Relaxed point defects in ScYN2 (Fd-3m)

Each is one defect in a periodic cell, named by the atoms that it adds and removes. Nearby atoms may have rearranged, and its site needn't be the most stable one. Unless it was free, the lattice is the bulk crystal's, which may come from another functional.

One N vacancy (N47Sc24Y24), relaxed in r2SCAN:
95
Lattice="9.4066 -4.7033 4.7033 -4.7033 4.7033 9.4066 -18.8132 4.7033 23.5165" pbc="T T T"
N 0.056 0.055 2.309
N 4.661 -2.311 4.659
Y 0.008 0.009 4.694
Sc -2.373 2.345 4.718
N -2.399 2.304 7.007
Y 4.699 -2.354 7.053
Sc -2.339 0.006 7.052
N -0.049 -0.046 7.099
Y 2.349 -0.006 7.061
Y 2.35 -2.345 9.401
N -2.303 -0.044 9.362
Sc -0.001 -0.002 9.405
N 2.305 0.042 9.448
Y -2.354 2.343 9.397
N -4.747 2.396 9.362
N 4.753 -2.397 9.45
N 0.045 0.047 11.711
N -7.103 2.304 11.711
N 2.396 -2.321 11.802
Sc 4.709 -2.336 11.766
Y -2.354 -0.004 11.756
Sc 2.358 0.002 11.762
Y -4.712 2.343 11.756
Sc 0.015 2.332 11.752
N -2.307 2.409 11.804
Y -7.065 4.695 11.759
Sc 2.36 -2.335 14.115
Y 0.001 -0.001 14.109
N 2.395 -0.049 14.063
Sc -2.356 2.336 14.122
N -9.462 2.402 14.073
Y -7.046 2.353 14.106
Sc -9.411 4.699 14.114
N -2.399 0.049 14.159
N -4.659 2.306 14.157
N -7.1 4.75 14.157
N -4.659 0.046 16.415
Sc -2.355 0.012 16.446
N -2.4 2.303 16.413
N -9.369 4.741 16.418
N -0.043 -0.044 16.503
Sc -4.698 2.349 16.458
Y -9.334 2.362 16.472
N -7.026 2.394 16.505
N -2.301 -0.055 18.775
Y -4.695 -0.011 18.821
Sc -7.042 2.348 18.821
N -4.752 2.396 18.768
Sc -14.107 4.699 18.808
Y -9.406 4.703 18.813
N -9.368 2.308 18.853
Y -11.748 2.362 18.884
N -11.801 4.74 18.85
N -7.102 2.305 21.118
N -14.062 4.75 21.119
Sc -14.094 7.048 21.145
N -4.74 -0.054 21.215
Sc -7.076 0.016 21.158
Y -2.341 0.072 21.176
N -11.715 2.393 21.193
Sc -9.402 2.354 21.175
Y -4.709 2.359 21.165
Y -16.46 4.694 21.154
Sc -11.763 4.711 21.176
N -9.45 4.658 21.213
N -7.014 -0.043 23.474
Y -7.054 2.348 23.513
Sc -11.765 2.351 23.521
N -9.454 2.398 23.468
Sc -18.79 4.727 23.541
Y -14.119 4.712 23.525
N -11.714 4.657 23.468
Sc -9.41 4.701 23.514
N -4.66 2.306 23.565
N -16.504 4.761 23.574
N -11.806 2.303 25.819
Y -9.416 2.349 25.859
N -7.011 2.398 25.925
Sc -16.439 4.584 25.889
N -14.166 4.665 25.918
Y -11.749 4.697 25.868
Sc -7.032 2.372 28.101
Y -11.768 2.351 28.21
N -16.411 4.664 28.164
Sc -14.113 4.706 28.215
N -18.85 7.106 28.164
N -9.351 2.308 28.275
N -11.804 4.75 28.266
N -14.06 4.748 30.526
N -11.7 2.396 30.615
Sc -9.528 2.375 30.594
Y -18.818 7.056 30.579
Y -14.111 4.703 32.923
N -18.764 7.008 32.968
N -14.157 4.656 35.317
